Relaxed point defects in In2AlN3 (Cmc21)

Each is one defect in a periodic cell, named by the atoms that it adds and removes. Nearby atoms may have rearranged, and its site needn't be the most stable one. Unless it was free, the lattice is the bulk crystal's, which may come from another functional.

One interstitial Cu atom (Al12CuIn24N36), relaxed in r2SCAN with the lattice free:
73
Lattice="-10.2512 0 0 5.1256 8.8341 -5.4745 10.2512 17.6648 -21.9035" pbc="T T T"
N 10.251 25.742 -26.551
In 8.606 22.542 -24.622
In 11.897 22.542 -24.622
Al 5.126 22.625 -24.642
N 3.572 21.69 -24.094
N 6.68 21.69 -24.094
N 10.251 21.382 -23.814
In 1.632 18.677 -21.952
In 8.62 18.677 -21.952
Al 5.126 18.594 -21.944
Al 10.251 21.544 -21.909
In 3.463 21.65 -21.917
In 6.789 21.65 -21.917
N 3.563 19.535 -21.421
N 6.689 19.535 -21.421
N 10.251 19.83 -21.084
In 3.325 19.511 -19.304
In 6.927 19.511 -19.304
In 1.651 16.615 -19.173
In 8.601 16.615 -19.173
Al 5.126 16.741 -19.172
Al 10.251 19.669 -19.18
N 3.58 15.805 -18.605
N 6.671 15.805 -18.605
N 1.51 18.702 -18.596
N 8.742 18.702 -18.596
N 0 15.494 -18.341
N 5.126 18.46 -18.328
Al 0 15.673 -16.446
In 3.459 15.738 -16.428
In 6.792 15.738 -16.428
N 3.577 13.647 -15.865
N 6.675 13.647 -15.865
N 1.551 16.598 -15.875
N 8.701 16.598 -15.875
N 0 13.958 -15.631
N 5.126 16.853 -15.592
In 3.479 13.703 -13.686
In 6.773 13.703 -13.686
Al 0 13.865 -13.745
N -1.541 12.864 -13.141
N 1.541 12.864 -13.141
N 5.126 12.544 -12.867
Cu 0 11.668 -12.474
Al 5.126 12.715 -10.961
Al 0 9.717 -10.897
In -3.461 9.859 -10.945
In 3.461 9.859 -10.945
In -1.702 12.841 -10.87
In 1.702 12.841 -10.87
N -1.545 10.705 -10.377
N 1.546 10.705 -10.377
N 5.126 11.006 -10.143
In -3.456 7.817 -8.227
In 3.456 7.817 -8.227
Al 0 7.885 -8.216
In -1.66 10.76 -8.196
In 1.661 10.76 -8.196
Al 5.126 10.85 -8.242
N -3.583 9.907 -7.682
N 3.583 9.907 -7.682
N -1.55 6.956 -7.648
N 1.551 6.956 -7.648
N -5.125 6.695 -7.401
N 0 9.602 -7.408
Al -5.125 6.835 -5.493
In -1.656 6.928 -5.473
In 1.656 6.928 -5.473
N -1.525 4.839 -4.901
N 1.526 4.839 -4.901
N -3.576 7.767 -4.922
N 3.577 7.767 -4.922
N -5.125 5.139 -4.639
